Relaxed structures: Cu2SiS2Se

Films of Cu2SiS2Se with (010) faces were cut to different thicknesses. Each has the bulk's composition, and bare surfaces. Indices refer to the conventional cell of the ordered crystal (Imm2). The in-plane lattice was held at the bulk's, and all atoms relaxed.

The (010) surface of Cu2SiS2Se (Imm2), 5.5 Å film, relaxed in HSE06 (VASP):
6
Lattice="3.7337 0 0 0 5.4535 0 0 0 16.8249" pbc="T T F"
S 1.867 1.305 6.556
Cu 0 0.157 6.988
Si 1.867 2.245 8.412
Se 0 3.712 8.412
Cu 0 0.157 9.836
S 1.867 1.305 10.269

The (010) surface of Cu2SiS2Se (Imm2), 5.5 Å film, relaxed in PBEsol (VASP):
6
Lattice="3.7395 0 0 0 5.3119 0 0 0 16.8249" pbc="T T F"
S 1.87 1.231 6.521
Cu 0 0.207 7.044
Si 1.87 2.148 8.412
Se 0 3.627 8.412
Cu 0 0.207 9.781
S 1.87 1.231 10.303

The (010) surface of Cu2SiS2Se (Imm2), 5.5 Å film, relaxed in r2SCAN (VASP):
6
Lattice="3.7442 0 0 0 5.3701 0 0 0 16.8249" pbc="T T F"
S 1.872 1.257 6.543
Cu 0 0.185 7.026
Si 1.872 2.195 8.412
Se 0 3.666 8.412
Cu 0 0.185 9.799
S 1.872 1.257 10.281

The (010) surface of Cu2SiS2Se (Imm2), 11.0 Å film, relaxed in HSE06 (VASP):
12
Lattice="3.7337 0 0 0 5.4535 0 0 0 22.316" pbc="T T F"
S 1.867 1.336 6.523
Cu 0 0.211 7.003
Si 1.867 2.32 8.347
Se 0 3.78 8.42
S 1.867 1.274 10.168
Cu 0 5.414 10.318
Cu 1.867 2.687 11.998
S 0 4.001 12.148
Se 1.867 1.053 13.896
Si 0 5.046 13.969
Cu 1.867 2.938 15.313
S 0 4.063 15.793

The (010) surface of Cu2SiS2Se (Imm2), 11.0 Å film, relaxed in PBEsol (VASP):
12
Lattice="3.7395 0 0 0 5.3119 0 0 0 22.316" pbc="T T F"
S 1.87 1.263 6.533
Cu 0 0.278 7.115
Si 1.87 2.237 8.385
Se 0 3.706 8.465
S 1.87 1.199 10.237
Cu 0 5.279 10.313
Cu 1.87 2.623 12.003
S 0 3.855 12.079
Se 1.87 1.05 13.851
Si 0 4.893 13.931
Cu 1.87 2.934 15.201
S 0 3.919 15.783

The (010) surface of Cu2SiS2Se (Imm2), 11.0 Å film, relaxed in r2SCAN (VASP):
12
Lattice="3.7442 0 0 0 5.3701 0 0 0 22.316" pbc="T T F"
S 1.872 1.288 6.53
Cu 0 0.236 7.04
Si 1.872 2.277 8.362
Se 0 3.743 8.436
S 1.872 1.233 10.2
Cu 0 5.337 10.32
Cu 1.872 2.652 11.996
S 0 3.919 12.116
Se 1.872 1.058 13.88
Si 0 4.962 13.954
Cu 1.872 2.921 15.276
S 0 3.973 15.787

The (010) surface of Cu2SiS2Se (Imm2), 16.5 Å film, relaxed in HSE06 (VASP):
18
Lattice="3.7337 0 0 0 5.4535 0 0 0 27.8072" pbc="T T F"
S 1.867 1.346 6.481
Cu 0 0.223 6.962
Si 1.867 2.331 8.306
Se 0 3.793 8.379
S 1.867 1.286 10.128
Cu 0 5.426 10.277
Cu 1.867 2.696 11.956
S 0 4.018 12.111
Se 1.867 1.116 13.904
Si 0 5.101 13.904
S 0 4.018 15.696
Cu 1.867 2.696 15.851
Cu 0 5.426 17.53
S 1.867 1.286 17.679
Se 0 3.793 19.428
Si 1.867 2.331 19.502
Cu 0 0.223 20.845
S 1.867 1.346 21.326

The (010) surface of Cu2SiS2Se (Imm2), 16.5 Å film, relaxed in PBEsol (VASP):
18
Lattice="3.7395 0 0 0 5.3119 0 0 0 27.8072" pbc="T T F"
S 1.87 1.275 6.529
Cu 0 0.287 7.105
Si 1.87 2.248 8.381
Se 0 3.717 8.46
S 1.87 1.21 10.234
Cu 0 5.288 10.305
Cu 1.87 2.641 11.986
S 0 3.88 12.089
Se 1.87 1.138 13.904
Si 0 4.969 13.904
S 0 3.88 15.718
Cu 1.87 2.641 15.821
Cu 0 5.288 17.502
S 1.87 1.21 17.573
Se 0 3.717 19.348
Si 1.87 2.248 19.426
Cu 0 0.287 20.702
S 1.87 1.275 21.279

The (010) surface of Cu2SiS2Se (Imm2), 16.5 Å film, relaxed in r2SCAN (VASP):
18
Lattice="3.7442 0 0 0 5.3701 0 0 0 27.8072" pbc="T T F"
S 1.872 1.302 6.517
Cu 0 0.258 7.043
Si 1.872 2.289 8.351
Se 0 3.755 8.426
S 1.872 1.242 10.187
Cu 0 5.345 10.308
Cu 1.872 2.66 11.972
S 0 3.933 12.105
Se 1.872 1.126 13.904
Si 0 5.023 13.904
S 0 3.933 15.703
Cu 1.872 2.66 15.835
Cu 0 5.345 17.499
S 1.872 1.242 17.62
Se 0 3.755 19.381
Si 1.872 2.289 19.456
Cu 0 0.258 20.764
S 1.872 1.302 21.29

The (010) surface of Cu2SiS2Se (Imm2), 22.0 Å film, relaxed in HSE06 (VASP):
24
Lattice="3.7337 0 0 0 5.4535 0 0 0 33.2983" pbc="T T F"
S 1.867 1.354 6.456
Cu 0 0.23 6.934
Si 1.867 2.338 8.281
Se 0 3.799 8.353
S 1.867 1.292 10.103
Cu 0 5.433 10.249
Cu 1.867 2.702 11.931
S 0 4.023 12.081
Se 1.867 1.12 13.87
Si 0 5.106 13.871
S 0 4.023 15.661
Cu 1.867 2.704 15.809
Cu 0 5.43 17.489
S 1.867 1.296 17.637
Si 1.867 2.379 19.428
Se 0 3.846 19.428
S 1.867 1.296 21.217
Cu 0 5.429 21.367
Cu 1.867 2.706 23.049
S 0 4.019 23.195
Se 1.867 1.072 24.946
Si 0 5.064 25.018
Cu 1.867 2.957 26.365
S 0 4.081 26.843

The (010) surface of Cu2SiS2Se (Imm2), 22.0 Å film, relaxed in PBEsol (VASP):
24
Lattice="3.7395 0 0 0 5.3119 0 0 0 33.2983" pbc="T T F"
S 1.87 1.283 6.527
Cu 0 0.294 7.101
Si 1.87 2.256 8.379
Se 0 3.726 8.459
S 1.87 1.218 10.232
Cu 0 5.298 10.306
Cu 1.87 2.644 11.989
S 0 3.885 12.086
Se 1.87 1.14 13.903
Si 0 4.971 13.901
S 0 3.881 15.715
Cu 1.87 2.642 15.819
Cu 0 5.298 17.48
S 1.87 1.225 17.584
Si 1.87 2.315 19.397
Se 0 3.796 19.396
S 1.87 1.229 21.212
Cu 0 5.3 21.31
Cu 1.87 2.642 22.992
S 0 3.874 23.066
Se 1.87 1.07 24.84
Si 0 4.912 24.919
Cu 1.87 2.95 26.197
S 0 3.939 26.772

The (010) surface of Cu2SiS2Se (Imm2), 22.0 Å film, relaxed in r2SCAN (VASP):
24
Lattice="3.7442 0 0 0 5.3701 0 0 0 33.2983" pbc="T T F"
S 1.872 1.314 6.493
Cu 0 0.271 7.017
Si 1.872 2.299 8.328
Se 0 3.766 8.402
S 1.872 1.249 10.163
Cu 0 5.351 10.287
Cu 1.872 2.663 11.952
S 0 3.937 12.085
Se 1.872 1.129 13.886
Si 0 5.025 13.887
S 0 3.936 15.688
Cu 1.872 2.661 15.816
Cu 0 5.346 17.482
S 1.872 1.251 17.61
Si 1.872 2.34 19.411
Se 0 3.814 19.413
S 1.872 1.252 21.213
Cu 0 5.348 21.346
Cu 1.872 2.666 23.011
S 0 3.935 23.135
Se 1.872 1.081 24.897
Si 0 4.984 24.971
Cu 1.872 2.956 26.282
S 0 3.999 26.806
